Relaxed structures from a DFT study of interstitial O in In2O3 (Ia-3)

They can include metastable forms and reference structures, such as a clean host or a free molecule. Learned potentials proposed many of the starting structures, and made any amorphous part.

A periodic cell (In64O97), relaxed in HSE06:
161
Lattice="0 -10.157 -10.157 0 -10.157 10.157 -10.157 0 10.157" pbc="T T T"
In -2.193 -10.154 -7.621
In -0.004 -7.616 -7.278
O -0.972 -11.576 -6.437
O -1.419 -8.808 -6.05
In -2.559 -12.344 -5.096
In -5.079 -10.153 -5.067
In -0.001 -10.163 -5.081
In -0.004 -5.073 -5.07
O -1.466 -13.94 -4.173
O -3.653 -8.812 -4.102
O -4.122 -11.576 -3.73
O -1.375 -11.145 -3.705
O -0.969 -6.499 -3.734
In -0.061 -12.796 -3.024
In -2.223 -15.259 -2.535
In -2.87 -10.161 -2.536
In -2.189 -5.074 -2.538
In 0 -17.766 -2.192
In -5.084 -12.695 -2.193
In 0 -7.612 -2.189
O -3.762 -14.267 -1.424
O -1.042 -13.831 -1.393
O -6.424 -11.125 -1.419
O -1.351 -9.162 -1.405
O -4.116 -8.741 -1.344
O -0.964 -3.648 -1.338
O -1.408 -16.577 -0.964
O -3.654 -11.497 -0.969
O -1.425 -6.413 -0.967
In -5.077 -15.225 0.002
In -2.53 -13.027 -0.011
In -7.622 -12.348 -0.001
In -5.083 -10.159 0.001
In -2.558 -7.956 -0.012
In -5.047 -5.113 -0.002
In -0.003 -5.075 0
In -2.545 -2.882 0.001
In -0.005 -10.057 0.107
O -3.652 -16.569 0.972
O -1.407 -11.483 0.993
O -6.505 -8.822 0.973
O -3.652 -6.432 0.979
O -1.427 -1.342 0.962
O -0.97 -18.897 1.344
O -4.093 -13.805 1.345
O -6.05 -11.583 1.346
O -1.327 -14.247 1.404
O -8.816 -11.125 1.418
O -3.739 -9.192 1.424
O -1.004 -8.695 1.377
O -6.414 -6.066 1.433
O -1.349 -4.109 1.423
O -4.111 -3.664 1.352
In -5.083 -7.629 2.201
In -0.004 -2.539 2.185
In -2.873 -15.225 2.534
In -7.277 -10.162 2.54
In -2.886 -5.081 2.541
In -2.21 -10.16 2.559
In -5.079 -12.7 2.884
In -5.062 -2.55 2.917
O -1.353 -6.068 3.647
O -4.103 -16.649 3.736
O -1.343 -16.197 3.656
O -6.42 -14.268 3.659
O -9.195 -13.824 3.712
O -0.968 -11.578 3.741
O -3.739 -11.133 3.668
O -8.814 -9.188 3.659
O -6.051 -8.743 3.741
O -4.111 -6.503 3.737
O -6.425 -4.111 3.668
O -3.735 -0.961 3.662
O -3.657 -13.891 4.111
O -6.501 -11.506 4.109
O -1.421 -8.821 4.119
O -8.745 -6.428 4.118
O -3.666 -3.742 4.112
In -0.008 -5.118 5.044
In -2.538 -17.427 5.079
In -5.077 -15.234 5.085
In -7.624 -13.054 5.069
In -2.54 -12.354 5.087
In -5.082 -10.165 5.081
In -0.001 -10.158 5.087
In -7.621 -7.965 5.076
In -2.549 -7.286 5.079
In -5.088 -5.086 5.082
In -7.623 -2.882 5.089
O -8.748 -11.525 6.042
O -6.495 -16.577 6.051
O -1.423 -13.889 6.056
O -3.665 -8.82 6.051
O -6.509 -6.427 6.051
O -8.815 -14.34 6.417
O -6.058 -13.81 6.436
O -4.114 -11.579 6.431
O -9.185 -8.737 6.424
O -0.987 -6.516 6.42
O -6.053 -3.662 6.424
O -6.425 -19.341 6.502
O -3.732 -16.204 6.502
O -1.348 -11.128 6.505
O -6.417 -9.186 6.498
O -3.749 -6.06 6.497
O -8.816 -4.104 6.512
In -5.079 -17.774 7.273
In 0.001 -12.693 7.28
In -5.084 -7.615 7.275
In -7.275 -15.22 7.621
In -2.885 -10.155 7.621
In -7.949 -10.134 7.604
In -7.276 -5.075 7.623
In -5.085 -12.689 7.974
O -9.546 -11.265 8.622
O -8.809 -16.181 8.739
O -3.714 -14.261 8.737
O -1.345 -9.184 8.736
O -8.817 -6.041 8.736
O -6.054 -16.669 8.813
O -8.85 -12.533 8.782
O -6.456 -11.108 8.779
O -4.101 -8.72 8.812
O -6.05 -6.495 8.815
O -9.186 -1.41 8.814
O -8.739 -18.957 9.183
O -6.418 -13.928 9.217
O -3.674 -11.492 9.191
O -8.732 -8.787 9.208
O -6.508 -3.731 9.19
In -10.135 -15.191 10.137
In -5.076 -10.122 10.15
In -7.62 -17.426 10.165
In -0.001 -10.153 10.155
In -2.528 -7.951 10.161
In -7.612 -7.256 10.161
In -7.447 -12.447 10.321
O -6.495 -8.801 11.141
O -8.739 -3.732 11.119
O -8.693 -13.929 11.219
O -9.193 -16.663 11.495
O -8.774 -11.138 11.54
O -9.187 -6.498 11.501
O -5.977 -11.545 11.551
O -3.729 -9.172 11.579
O -6.417 -6.038 11.579
In -10.143 -12.697 12.363
In -5.071 -7.606 12.358
In -7.958 -15.268 12.727
In -7.26 -10.142 12.71
In -7.962 -5.072 12.688
In -10.151 -7.614 13.053
O -8.817 -9.198 13.809
O -9.193 -13.808 13.924
O -6.044 -8.729 13.901
O -8.727 -6.439 14.248
O -6.501 -11.5 14.273
In -7.614 -7.96 15.242
O -8.737 -11.495 16.214
O -9.185 -8.728 16.578
In -7.963 -10.15 17.779

A periodic cell (In64O97, charge -1, net moment 1 μB), relaxed in HSE06:
161
Lattice="0 -10.157 -10.157 0 -10.157 10.157 -10.157 0 10.157" pbc="T T T"
In -2.198 -10.148 -7.619
O -0.974 -11.567 -6.416
O -1.423 -8.802 -6.056
In -2.545 -12.349 -5.079
In -0.017 -10.145 -5.069
In -0.005 -5.08 -5.071
O -1.426 -13.893 -4.11
O -3.643 -8.797 -4.119
O -4.118 -11.59 -3.745
O -1.354 -11.132 -3.654
O -0.986 -6.489 -3.706
In -0.005 -12.697 -2.883
In -2.187 -15.245 -2.535
In -2.912 -10.188 -2.53
In -2.263 -5.089 -2.549
In -5.078 -12.719 -2.194
In -0.011 -7.62 -2.178
O -3.734 -14.296 -1.428
O -6.454 -11.178 -1.429
O -1.38 -9.199 -1.414
O -4.237 -8.95 -1.386
O -3.389 -6.528 -1.422
O -0.964 -13.824 -1.346
O -0.978 -3.682 -1.348
O -1.402 -16.582 -0.968
O -3.667 -11.574 -0.962
O -1.247 -6.474 -0.829
In -4.918 -5.174 -0.095
In -2.534 -13.066 -0.001
In -7.634 -12.363 -0.013
In -5.11 -10.214 0.016
In -0.016 -10.159 0.004
In -2.612 -7.976 -0.027
In -2.539 -2.849 -0.01
O -3.652 -16.579 0.935
O -1.418 -11.519 0.971
O -6.513 -8.828 0.996
O -1.419 -1.326 0.973
O -3.619 -6.453 1.153
O -0.966 -18.885 1.342
O -4.114 -13.821 1.331
O -6.076 -11.602 1.347
O -4.086 -3.672 1.318
O -1.337 -14.278 1.416
O -8.821 -11.127 1.421
O -3.754 -9.212 1.411
O -0.978 -8.756 1.355
O -6.389 -6.053 1.39
O -1.33 -4.077 1.439
In -5.08 -7.616 2.229
In -0.003 -2.528 2.206
In -2.889 -15.238 2.52
In -7.287 -10.156 2.545
In -2.195 -10.153 2.53
In -2.867 -5.066 2.568
In -5.072 -12.686 2.872
In -10.152 -7.612 2.881
In -0.005 -7.624 2.881
In -5.073 -2.553 2.859
O -1.337 -16.199 3.65
O -6.436 -14.245 3.629
O -4.118 -16.651 3.658
O -9.189 -13.812 3.741
O -0.971 -11.577 3.731
O -3.738 -11.112 3.654
O -8.822 -9.187 3.667
O -6.061 -8.736 3.75
O -1.333 -6.047 3.674
O -6.415 -4.113 3.655
O -3.736 -0.969 3.651
O -4.122 -6.51 3.807
O -3.66 -13.867 4.068
O -6.504 -11.494 4.104
O -1.421 -8.812 4.118
O -8.733 -6.421 4.109
O -3.66 -3.729 4.108
In -2.55 -17.408 5.047
In -5.118 -15.221 5.015
In -5.08 -20.306 5.08
In -10.151 -15.24 5.087
In -7.629 -13.028 5.077
In -2.544 -12.351 5.073
In -5.083 -10.152 5.079
In 0.001 -10.158 5.078
In -7.626 -7.962 5.088
In -2.539 -7.274 5.09
In -5.077 -5.081 5.09
In -7.619 -2.887 5.07
O -6.492 -16.574 6.05
O -1.421 -13.884 6.037
O -8.749 -11.491 6.048
O -3.662 -8.813 6.054
O -6.506 -6.425 6.055
O -3.743 -16.116 6.289
O -6.073 -13.788 6.396
O -4.113 -11.563 6.412
O -9.199 -8.731 6.43
O -0.966 -6.503 6.429
O -6.052 -3.665 6.419
O -6.416 -19.341 6.489
O -8.821 -14.262 6.505
O -1.349 -11.124 6.496
O -6.433 -9.188 6.506
O -3.733 -6.05 6.521
O -8.812 -4.109 6.494
In -4.98 -17.737 7.294
In -0.015 -12.707 7.271
In -5.08 -7.615 7.273
In -7.261 -15.23 7.615
In -7.977 -10.155 7.624
In -2.882 -10.147 7.617
In -7.275 -5.084 7.616
In -5.105 -12.662 7.947
In -10.14 -17.775 7.964
O -8.806 -16.208 8.734
O -3.73 -14.091 8.682
O -6.433 -11.119 8.738
O -1.336 -9.179 8.731
O -8.79 -6.044 8.743
O -6.07 -16.675 8.793
O -9.19 -11.583 8.814
O -4.106 -8.715 8.812
O -6.052 -6.511 8.812
O -9.208 -1.424 8.809
O -8.723 -18.975 9.187
O -6.476 -13.913 9.179
O -3.648 -11.432 9.196
O -8.748 -8.818 9.191
O -6.505 -3.753 9.186
In -2.534 -7.96 10.147
In -5.08 -5.09 10.147
In -10.154 -20.307 10.153
In -7.594 -17.433 10.157
In -10.142 -15.243 10.154
In -7.602 -12.377 10.15
In -5.078 -10.146 10.153
In -7.624 -7.272 10.155
In -10.125 -5.043 10.179
O -8.732 -13.898 11.126
O -6.506 -8.818 11.117
O -8.723 -3.727 11.145
O -9.17 -16.661 11.501
O -6.044 -11.579 11.494
O -9.168 -6.499 11.522
O -8.807 -11.138 11.571
O -3.731 -9.181 11.574
O -6.423 -6.051 11.571
In -5.083 -7.624 12.327
In -10.152 -12.701 12.351
In -7.933 -15.245 12.678
In -7.275 -10.164 12.696
In -7.963 -5.09 12.703
O -8.81 -9.188 13.817
O -9.179 -13.824 13.883
O -6.048 -8.742 13.878
O -6.494 -11.51 14.257
O -8.732 -6.427 14.276
In -7.6 -7.963 15.248
O -8.74 -11.508 16.203
O -9.185 -8.742 16.581
In -7.95 -10.159 17.765
